Relaxed structures: R-3m Tl2O(0001) on C2/c Li3TaO4(001)

10 cells of Tl2O(0001) on 3 of Li3TaO4(001), with [10-10] along [1-10]; the film is strained by +2.0% and −1.9% in the plane and +0.1% along its normal. The learned potential PET-MAD placed the film on the substrate, for up to three pairs of terminations. DFT then relaxed up to 6 Å on each side of the interface, with the rest of the substrate held and the rest of the film rigid, and the same atoms of each slab alone.

The interface (90 Li, 160 O, 30 Ta and 80 Tl atoms), relaxed in r2SCAN+rVV10:
360
Lattice="5.9714 0 0 -0.0593 17.914 0 0 0 57.6" pbc="T T F"
O 5.022 3.635 6.649
O 5.002 9.606 6.649
O 4.982 15.578 6.649
O 2.512 0.967 6.693
O 2.492 6.938 6.693
O 2.472 12.91 6.693
Li 0.892 2.075 6.854
Li 0.328 5.115 6.93
Li 3.65 5.215 6.901
Li 0.873 8.047 6.854
Li 0.308 11.086 6.93
Li 3.63 11.186 6.901
Li 0.853 14.018 6.854
Li 0.288 17.058 6.93
Li 3.611 17.158 6.901
O 5.27 0.812 7.058
Ta 3.943 2.138 7.123
O 2.321 3.66 7.136
O 5.251 6.783 7.058
Ta 3.923 8.109 7.123
O 2.301 9.632 7.136
O 5.231 12.755 7.058
Ta 3.903 14.08 7.123
O 2.281 15.603 7.136
Li 2.145 0.743 8.975
O 3.717 2.321 9.005
Ta 2.016 3.764 9.033
O 0.756 5.145 8.992
Li 2.125 6.714 8.975
O 3.697 8.293 9.005
Ta 1.996 9.735 9.033
O 0.736 11.117 8.992
Li 2.105 12.685 8.975
O 3.677 14.264 9.005
Ta 1.976 15.707 9.033
O 0.716 17.088 8.992
Li 5.519 0.715 9.074
O 0.841 2.291 9.128
Li 5.5 6.687 9.074
O 0.821 8.263 9.128
Li 5.48 12.658 9.074
O 0.801 14.234 9.128
Li 5.196 3.753 9.219
O 3.627 5.139 9.165
Li 5.176 9.725 9.219
O 3.607 11.11 9.165
Li 5.157 15.696 9.219
O 3.588 17.081 9.165
O 2.339 3.819 11.031
O 2.319 9.79 11.031
O 2.3 15.762 11.031
O 5.167 0.674 11.071
Li 0.757 1.998 11.117
Li 3.7 2.259 11.071
Ta 3.711 5.429 11.127
O 5.147 6.645 11.071
Li 0.737 7.97 11.117
Li 3.681 8.23 11.071
Ta 3.691 11.4 11.127
O 5.128 12.617 11.071
Li 0.717 13.941 11.117
Li 3.661 14.201 11.071
Ta 3.671 17.371 11.127
O 2.316 0.697 11.186
O 5.144 3.833 11.226
Li 0.726 5.319 11.236
O 2.296 6.668 11.186
O 5.124 9.804 11.226
Li 0.706 11.29 11.236
O 2.276 12.639 11.186
O 5.104 15.775 11.226
Li 0.686 17.262 11.236
O 0.669 2.297 13.133
Li 2.236 3.648 13.1
O 3.798 5.127 13.091
O 0.65 8.268 13.133
Li 2.216 9.62 13.1
O 3.778 11.098 13.091
O 0.63 14.239 13.133
Li 2.196 15.591 13.1
O 3.758 17.07 13.091
Li 2.231 1.005 13.188
O 3.792 2.3 13.237
Ta 5.217 3.532 13.181
Li 2.211 6.976 13.188
O 3.773 8.271 13.237
Ta 5.197 9.503 13.181
Li 2.191 12.948 13.188
O 3.753 14.242 13.237
Ta 5.177 15.474 13.181
Li 5.233 0.734 13.284
O 0.639 5.145 13.279
Li 5.213 6.706 13.284
O 0.619 11.116 13.279
Li 5.194 12.677 13.284
O 0.599 17.088 13.279
O 5.298 3.829 15.146
Li 3.733 5.22 15.142
O 5.278 9.8 15.146
Li 3.713 11.191 15.142
O 5.258 15.771 15.146
Li 3.693 17.163 15.142
O 2.183 0.684 15.189
Li 3.472 2.25 15.238
Ta 0.935 5.227 15.245
O 2.163 6.656 15.189
Li 3.452 8.221 15.238
Ta 0.916 11.199 15.245
O 2.143 12.627 15.189
Li 3.432 14.193 15.238
Ta 0.896 17.17 15.245
O 5.327 0.669 15.335
Li 0.829 2.236 15.325
O 2.175 3.807 15.292
O 5.307 6.641 15.335
Li 0.809 8.208 15.325
O 2.155 9.779 15.292
O 5.287 12.612 15.335
Li 0.789 14.179 15.325
O 2.135 15.75 15.292
O 3.781 2.169 17.249
Li 5.127 3.74 17.216
O 0.63 5.307 17.206
O 3.761 8.14 17.249
Li 5.108 9.711 17.216
O 0.61 11.278 17.206
O 3.742 14.111 17.249
Li 5.088 15.682 17.216
O 0.59 17.249 17.206
Ta 5.021 0.749 17.296
Li 2.484 3.726 17.304
Ta 5.001 6.72 17.296
Li 2.465 9.697 17.304
Ta 4.981 12.691 17.296
Li 2.445 15.669 17.304
Li 2.223 0.756 17.399
O 0.658 2.147 17.395
O 3.774 5.292 17.352
Li 2.204 6.727 17.399
O 0.638 8.119 17.395
O 3.754 11.263 17.352
Li 2.184 12.699 17.399
O 0.619 14.09 17.395
O 3.734 17.235 17.352
O 5.318 0.831 19.262
O 2.164 3.676 19.305
Li 0.723 5.242 19.257
O 5.298 6.802 19.262
O 2.144 9.648 19.305
Li 0.703 11.213 19.257
O 5.278 12.774 19.262
O 2.124 15.619 19.305
Li 0.683 17.184 19.257
Li 3.72 2.328 19.441
Ta 0.74 2.444 19.361
O 5.287 3.679 19.408
Li 3.725 4.971 19.353
Li 3.701 8.299 19.441
Ta 0.72 8.416 19.361
O 5.267 9.651 19.408
Li 3.705 10.942 19.353
Li 3.681 14.271 19.441
Ta 0.7 14.387 19.361
O 5.247 15.622 19.408
Li 3.686 16.914 19.353
O 2.158 0.849 19.451
O 2.139 6.82 19.451
O 2.119 12.792 19.451
Li 5.231 0.653 21.302
O 0.814 2.138 21.315
Li 5.207 6.641 21.313
O 0.794 8.114 21.319
Li 5.194 12.598 21.312
O 0.778 14.083 21.318
Ta 2.241 0.542 21.406
Li 5.191 3.988 21.414
O 3.636 5.288 21.359
Ta 2.217 6.524 21.414
Li 5.176 9.943 21.43
O 3.623 11.254 21.361
Ta 2.207 12.489 21.413
Li 5.152 15.91 21.421
O 3.601 17.222 21.359
O 3.623 2.16 21.505
Li 2.236 3.721 21.469
O 0.79 5.297 21.464
O 3.602 8.136 21.524
Li 2.213 9.687 21.494
O 0.779 11.264 21.474
O 3.591 14.101 21.522
Li 2.202 15.653 21.482
O 0.755 17.231 21.461
O 2.329 0.843 23.368
Li 0.765 2.215 23.381
O 5.121 3.68 23.41
O 2.309 6.805 23.382
O 5.109 9.647 23.435
O 2.297 12.783 23.384
Li 0.737 14.171 23.398
O 5.093 15.616 23.419
O 5.198 0.82 23.52
Ta 3.95 2.207 23.48
O 2.256 3.671 23.52
Li 0.442 5.246 23.457
O 5.164 6.788 23.543
Li 0.753 8.192 23.452
Ta 3.92 8.186 23.507
Li 0.455 11.203 23.477
Ta 3.913 14.148 23.506
O 2.222 15.602 23.545
Li 0.419 17.178 23.453
Li 3.8 5.234 23.562
O 2.248 9.635 23.569
Li 3.781 11.197 23.61
O 5.166 12.764 23.557
Li 3.772 17.169 23.575
O 3.612 2.308 25.386
Ta 2.05 3.814 25.397
O 3.607 8.273 25.421
O 3.594 14.268 25.416
Ta 2.04 15.791 25.432
Li 2.247 0.754 25.47
O 0.728 5.149 25.476
Li 2.224 6.713 25.506
Ta 2.057 9.79 25.471
O 0.739 11.13 25.519
Li 2.236 12.69 25.521
O 0.713 17.121 25.464
Li 5.544 0.788 25.56
Li 5.117 3.851 25.592
Li 5.54 6.764 25.571
Li 5.126 9.832 25.574
Li 5.545 12.747 25.588
Li 5.106 15.82 25.577
O 0.867 2.329 25.7
O 3.498 5.014 25.749
O 0.856 8.293 25.694
O 3.52 11.013 25.712
O 3.507 17.003 25.677
O 0.865 14.3 25.759
Tl 5.139 0.544 28.634
Tl 5.133 7.699 28.638
Tl 2.194 2.361 28.707
Tl 5.166 4.112 28.712
Tl 2.164 5.915 28.695
Tl 2.137 9.518 28.697
Tl 5.113 11.296 28.666
Tl 2.135 13.052 28.689
Tl 5.113 14.838 28.665
Tl 2.116 16.598 28.682
O 1.242 0.496 30.05
O 1.179 7.804 30.144
O 4.103 9.487 30.126
O 4.087 16.688 30.137
O 4.197 2.304 30.24
O 4.161 5.892 30.201
O 1.182 11.222 30.212
O 4.138 13.077 30.23
O 1.128 14.846 30.227
O 1.181 4.121 30.277
Tl 3.17 0.519 31.674
Tl 0.205 2.295 31.699
Tl 3.187 4.117 31.729
Tl 0.18 5.936 31.696
Tl 3.157 7.71 31.677
Tl 0.144 9.49 31.685
Tl 3.153 11.273 31.709
Tl 0.158 13.055 31.708
Tl 3.138 14.867 31.696
Tl 0.128 16.665 31.654
Tl 5.313 0.522 35.081
Tl 2.322 2.313 35.081
Tl 5.301 4.104 35.081
Tl 2.31 5.896 35.081
Tl 5.289 7.687 35.081
Tl 2.298 9.479 35.081
Tl 5.278 11.27 35.081
Tl 2.286 13.061 35.081
Tl 5.266 14.853 35.081
Tl 2.274 16.644 35.081
O 1.332 0.519 36.59
O 4.312 2.311 36.59
O 1.32 4.102 36.59
O 4.3 5.894 36.59
O 1.308 7.685 36.59
O 4.288 9.477 36.59
O 1.296 11.268 36.59
O 4.276 13.059 36.59
O 1.284 14.851 36.59
O 4.264 16.642 36.59
Tl 3.323 0.519 38.105
Tl 0.332 2.311 38.105
Tl 3.311 4.102 38.105
Tl 0.32 5.894 38.105
Tl 3.299 7.685 38.105
Tl 0.308 9.476 38.105
Tl 3.287 11.268 38.105
Tl 0.296 13.059 38.105
Tl 3.276 14.85 38.105
Tl 0.284 16.642 38.105
Tl 1.324 0.523 41.445
Tl 4.303 2.314 41.445
Tl 1.312 4.106 41.445
Tl 4.291 5.897 41.445
Tl 1.3 7.689 41.445
Tl 4.28 9.48 41.445
Tl 1.288 11.271 41.445
Tl 4.268 13.063 41.445
Tl 1.276 14.854 41.445
Tl 4.256 16.646 41.445
O 3.31 0.521 42.959
O 0.319 2.312 42.959
O 3.298 4.103 42.959
O 0.307 5.895 42.959
O 3.287 7.686 42.959
O 0.295 9.478 42.959
O 3.275 11.269 42.959
O 0.283 13.06 42.959
O 3.263 14.852 42.959
O 0.271 16.643 42.959
Tl 5.305 0.521 44.469
Tl 2.313 2.312 44.469
Tl 5.293 4.104 44.469
Tl 2.302 5.895 44.469
Tl 5.281 7.686 44.469
Tl 2.29 9.478 44.469
Tl 5.269 11.269 44.469
Tl 2.278 13.06 44.469
Tl 5.258 14.852 44.469
Tl 2.266 16.643 44.469
Tl 1.413 0.506 47.897
Tl 4.393 2.297 47.897
Tl 1.401 4.088 47.897
Tl 4.381 5.88 47.897
Tl 1.389 7.671 47.897
Tl 4.369 9.463 47.897
Tl 1.377 11.254 47.897
Tl 4.357 13.046 47.897
Tl 1.365 14.837 47.897
Tl 4.345 16.628 47.897
O 3.405 0.506 49.414
O 0.413 2.297 49.414
O 3.393 4.089 49.414
O 0.402 5.88 49.414
O 3.381 7.672 49.414
O 0.39 9.463 49.414
O 3.369 11.255 49.414
O 0.378 13.046 49.414
O 3.358 14.837 49.414
O 0.366 16.629 49.414
Tl 5.387 0.505 50.92
Tl 2.395 2.297 50.92
Tl 5.375 4.088 50.92
Tl 2.384 5.88 50.92
Tl 5.363 7.671 50.92
Tl 2.372 9.462 50.92
Tl 5.351 11.254 50.92
Tl 2.36 13.045 50.92
Tl 5.34 14.836 50.92
Tl 2.348 16.628 50.92

The strained slab of R-3m Tl2O(0001) alone (40 O and 80 Tl atoms), relaxed in r2SCAN+rVV10:
120
Lattice="5.9714 0 0 -0.0593 17.914 0 0 0 35.84" pbc="T T F"
Tl 5.165 0.534 6.788
Tl 2.173 2.325 6.788
Tl 5.153 4.116 6.788
Tl 2.161 5.907 6.788
Tl 5.141 7.699 6.788
Tl 2.149 9.491 6.788
Tl 5.129 11.282 6.788
Tl 2.137 13.074 6.788
Tl 5.117 14.866 6.788
Tl 2.125 16.657 6.788
O 1.183 0.535 8.302
O 4.163 2.326 8.302
O 1.172 4.117 8.302
O 4.151 5.908 8.302
O 1.159 7.699 8.301
O 4.139 9.491 8.301
O 1.147 11.283 8.301
O 4.128 13.074 8.301
O 1.136 14.866 8.301
O 4.115 16.657 8.302
Tl 3.176 0.534 9.807
Tl 0.185 2.325 9.807
Tl 3.165 4.116 9.807
Tl 0.173 5.908 9.806
Tl 3.153 7.699 9.806
Tl 0.161 9.491 9.806
Tl 3.141 11.282 9.806
Tl 0.149 13.073 9.806
Tl 3.129 14.865 9.806
Tl 0.137 16.656 9.807
Tl 5.265 0.518 13.224
Tl 2.273 2.31 13.224
Tl 5.253 4.101 13.224
Tl 2.262 5.893 13.224
Tl 5.241 7.684 13.224
Tl 2.25 9.475 13.224
Tl 5.229 11.267 13.224
Tl 2.238 13.058 13.224
Tl 5.218 14.85 13.224
Tl 2.226 16.641 13.224
O 1.284 0.516 14.734
O 4.264 2.308 14.734
O 1.272 4.099 14.734
O 4.252 5.891 14.734
O 1.26 7.682 14.734
O 4.24 9.473 14.734
O 1.248 11.265 14.734
O 4.228 13.056 14.734
O 1.236 14.848 14.734
O 4.216 16.639 14.734
Tl 3.275 0.516 16.248
Tl 0.283 2.307 16.248
Tl 3.263 4.099 16.248
Tl 0.271 5.89 16.248
Tl 3.251 7.682 16.248
Tl 0.26 9.473 16.248
Tl 3.239 11.264 16.248
Tl 0.248 13.056 16.248
Tl 3.228 14.847 16.248
Tl 0.236 16.639 16.248
Tl 1.276 0.52 19.588
Tl 4.255 2.311 19.588
Tl 1.264 4.103 19.588
Tl 4.243 5.894 19.588
Tl 1.252 7.685 19.588
Tl 4.231 9.477 19.588
Tl 1.24 11.268 19.588
Tl 4.22 13.06 19.588
Tl 1.228 14.851 19.588
Tl 4.208 16.642 19.588
O 3.262 0.517 21.103
O 0.271 2.309 21.103
O 3.25 4.1 21.103
O 0.259 5.891 21.103
O 3.238 7.683 21.103
O 0.247 9.474 21.103
O 3.227 11.266 21.103
O 0.235 13.057 21.103
O 3.215 14.848 21.103
O 0.223 16.64 21.103
Tl 5.257 0.517 22.613
Tl 2.265 2.309 22.613
Tl 5.245 4.1 22.613
Tl 2.254 5.892 22.613
Tl 5.233 7.683 22.613
Tl 2.242 9.474 22.613
Tl 5.221 11.266 22.613
Tl 2.23 13.057 22.613
Tl 5.21 14.849 22.613
Tl 2.218 16.64 22.613
Tl 1.365 0.502 26.041
Tl 4.344 2.294 26.041
Tl 1.353 4.085 26.041
Tl 4.332 5.877 26.041
Tl 1.341 7.668 26.041
Tl 4.321 9.459 26.041
Tl 1.329 11.251 26.041
Tl 4.309 13.042 26.041
Tl 1.317 14.834 26.041
Tl 4.297 16.625 26.041
O 3.357 0.503 27.557
O 0.365 2.294 27.557
O 3.345 4.086 27.557
O 0.353 5.877 27.557
O 3.333 7.668 27.557
O 0.342 9.46 27.557
O 3.321 11.251 27.557
O 0.33 13.043 27.557
O 3.309 14.834 27.557
O 0.318 16.625 27.557
Tl 5.339 0.502 29.063
Tl 2.347 2.293 29.063
Tl 5.327 4.085 29.063
Tl 2.336 5.876 29.063
Tl 5.315 7.668 29.063
Tl 2.324 9.459 29.063
Tl 5.303 11.25 29.063
Tl 2.312 13.042 29.063
Tl 5.292 14.833 29.063
Tl 2.3 16.625 29.063
